Relaxed structures: Fm-3m Al(100) on Fm-3m RbCl(100)

13 cells of Al(100) on 5 of RbCl(100), with [05-1] along [01-3]; the film is strained by +2.2% and +2.2% in the plane and −2.1% along its normal. The learned potential PET-MAD placed the film on the substrate, for up to three pairs of terminations. DFT then relaxed up to 6 Å on each side of the interface, with the rest of the substrate held and the rest of the film rigid, and the same atoms of each slab alone.

The interface (Al78Cl30Rb30), relaxed in r2SCAN+rVV10:
138
Lattice="4.634 9.268 0 -9.268 4.634 0 0 0 43.2" pbc="T T F"
Cl -0.005 0.005 6.675
Rb -2.32 2.321 6.678
Cl -4.639 4.639 6.675
Cl -0.005 4.639 6.675
Rb -6.954 6.955 6.678
Rb -2.32 6.955 6.678
Rb 2.314 6.955 6.678
Cl -4.639 9.273 6.675
Cl -0.005 9.273 6.675
Rb -2.32 11.589 6.678
Cl -2.314 2.325 9.925
Rb -9.26 4.642 9.935
Rb -4.626 4.642 9.935
Rb 0.008 4.642 9.935
Cl -6.948 6.958 9.925
Cl -2.314 6.959 9.925
Cl 2.32 6.959 9.925
Rb -4.626 9.276 9.935
Rb 0.008 9.276 9.935
Cl -2.314 11.592 9.925
Cl 0 0 13.22
Rb -2.317 2.317 13.22
Cl -4.634 4.634 13.22
Cl 0 4.634 13.22
Rb -6.951 6.951 13.22
Rb -2.317 6.951 13.22
Rb 2.317 6.951 13.22
Cl -4.634 9.268 13.22
Cl 0 9.268 13.22
Rb -2.317 11.585 13.22
Rb 0 0 16.497
Cl -2.317 2.317 16.497
Rb -4.634 4.634 16.497
Rb 0 4.634 16.497
Cl -6.951 6.951 16.497
Cl -2.317 6.951 16.497
Cl 2.317 6.951 16.497
Rb -4.634 9.268 16.497
Rb 0 9.268 16.497
Cl -2.317 11.585 16.497
Rb -6.937 6.945 19.745
Rb 2.312 6.931 19.744
Rb -2.318 6.965 19.743
Rb -2.337 11.582 19.742
Cl -0.03 0.026 19.792
Rb -2.32 2.313 19.769
Cl -4.609 4.6 19.791
Cl -0.032 4.603 19.791
Cl -4.638 9.264 19.758
Cl 0.027 9.291 19.792
Cl -2.352 6.89 22.919
Cl -7.012 6.983 22.923
Cl 2.351 7.012 22.921
Cl -2.258 11.549 22.918
Rb -4.734 4.706 23.078
Rb 0.074 4.736 23.077
Rb -0.074 9.168 23.083
Rb -4.635 9.268 23.072
Rb -4.533 13.827 23.081
Cl -2.315 2.331 23.953
Al -2.311 2.357 26.384
Al -7.659 5.909 26.649
Al -1.228 6.279 26.649
Al -6.233 3.442 26.65
Al 0.206 3.798 26.706
Al -3.749 4.876 26.704
Al -5.162 7.348 26.679
Al 1.24 7.705 26.652
Al -2.668 8.775 26.678
Al 3.764 9.105 26.707
Al -6.589 9.842 26.678
Al -0.199 10.187 26.705
Al -4.095 11.269 26.677
Al -0.366 1.828 28.587
Al -4.258 2.89 28.587
Al -1.78 4.305 28.589
Al -5.703 5.38 28.632
Al 0.71 5.75 28.633
Al -3.192 6.814 28.628
Al 3.203 7.17 28.63
Al -7.124 7.873 28.629
Al -0.7 8.234 28.633
Al -4.628 9.309 28.634
Al 1.792 9.681 28.586
Al -2.134 10.746 28.629
Al -3.553 13.238 28.634
Al -2.311 2.359 30.537
Al -6.219 3.427 30.56
Al 0.184 3.784 30.556
Al -3.737 4.854 30.556
Al -7.671 5.925 30.56
Al -1.243 6.267 30.56
Al -5.161 7.344 30.562
Al 1.255 7.719 30.56
Al -2.663 8.777 30.562
Al 3.748 9.132 30.555
Al -6.594 9.842 30.562
Al -0.172 10.201 30.555
Al -4.095 11.275 30.562
Al -0.351 1.824 32.493
Al -4.272 2.894 32.493
Al -1.777 4.32 32.493
Al -5.698 5.389 32.493
Al 0.719 5.745 32.493
Al -3.202 6.815 32.493
Al 3.214 7.171 32.493
Al -7.123 7.884 32.493
Al -0.707 8.241 32.493
Al -4.628 9.31 32.493
Al 1.788 9.667 32.493
Al -2.133 10.736 32.493
Al -3.559 13.231 32.493
Al -2.312 2.358 34.47
Al -6.233 3.428 34.47
Al 0.183 3.784 34.47
Al -3.738 4.853 34.47
Al -7.659 5.923 34.47
Al -1.242 6.279 34.47
Al -5.163 7.349 34.47
Al 1.253 7.705 34.47
Al -2.668 8.774 34.47
Al 3.748 9.131 34.47
Al -6.589 9.844 34.47
Al -0.173 10.2 34.47
Al -4.094 11.27 34.47
Al -0.351 1.822 36.465
Al -4.273 2.892 36.465
Al -1.777 4.318 36.465
Al -5.698 5.387 36.465
Al 0.718 5.744 36.465
Al -3.203 6.813 36.465
Al 3.213 7.169 36.465
Al -7.124 7.882 36.465
Al -0.708 8.239 36.465
Al -4.629 9.308 36.465
Al 1.787 9.665 36.465
Al -2.134 10.734 36.465
Al -3.56 13.229 36.465

The strained slab of Fm-3m Al(100) alone (Al78), relaxed in r2SCAN+rVV10:
78
Lattice="4.634 9.268 0 -9.268 4.634 0 0 0 23.04" pbc="T T F"
Al -2.311 2.361 6.649
Al -6.232 3.431 6.649
Al 0.184 3.787 6.649
Al -3.737 4.856 6.649
Al -7.658 5.926 6.649
Al -1.242 6.282 6.649
Al -5.163 7.352 6.649
Al 1.254 7.708 6.649
Al -2.667 8.778 6.649
Al 3.749 9.134 6.649
Al -6.589 9.847 6.649
Al -0.172 10.203 6.649
Al -4.093 11.273 6.649
Al -0.35 1.827 8.617
Al -4.271 2.896 8.617
Al -1.776 4.322 8.617
Al -5.697 5.391 8.617
Al 0.719 5.748 8.617
Al -3.202 6.817 8.617
Al 3.214 7.174 8.617
Al -7.123 7.887 8.617
Al -0.707 8.243 8.617
Al -4.628 9.312 8.617
Al 1.788 9.669 8.617
Al -2.133 10.738 8.617
Al -3.559 13.234 8.617
Al -2.311 2.362 10.567
Al -6.232 3.431 10.567
Al 0.184 3.788 10.567
Al -3.737 4.857 10.567
Al -7.658 5.926 10.567
Al -1.241 6.283 10.567
Al -5.162 7.352 10.567
Al 1.254 7.709 10.567
Al -2.667 8.778 10.567
Al 3.749 9.135 10.567
Al -6.588 9.848 10.567
Al -0.172 10.204 10.567
Al -4.093 11.274 10.567
Al -0.35 1.828 12.512
Al -4.271 2.897 12.512
Al -1.776 4.323 12.512
Al -5.697 5.392 12.512
Al 0.719 5.749 12.512
Al -3.202 6.818 12.512
Al 3.214 7.175 12.512
Al -7.123 7.888 12.512
Al -0.707 8.244 12.512
Al -4.628 9.313 12.512
Al 1.788 9.67 12.512
Al -2.133 10.739 12.512
Al -3.558 13.234 12.512
Al -2.311 2.361 14.49
Al -6.233 3.431 14.49
Al 0.184 3.787 14.49
Al -3.737 4.856 14.49
Al -7.658 5.926 14.49
Al -1.242 6.282 14.49
Al -5.163 7.352 14.49
Al 1.253 7.708 14.49
Al -2.668 8.778 14.49
Al 3.748 9.134 14.49
Al -6.589 9.847 14.49
Al -0.173 10.204 14.49
Al -4.094 11.273 14.49
Al -0.351 1.826 16.485
Al -4.272 2.895 16.485
Al -1.777 4.321 16.485
Al -5.698 5.39 16.485
Al 0.718 5.747 16.485
Al -3.203 6.816 16.485
Al 3.214 7.173 16.485
Al -7.124 7.886 16.485
Al -0.708 8.242 16.485
Al -4.629 9.311 16.485
Al 1.788 9.668 16.485
Al -2.133 10.737 16.485
Al -3.559 13.232 16.485
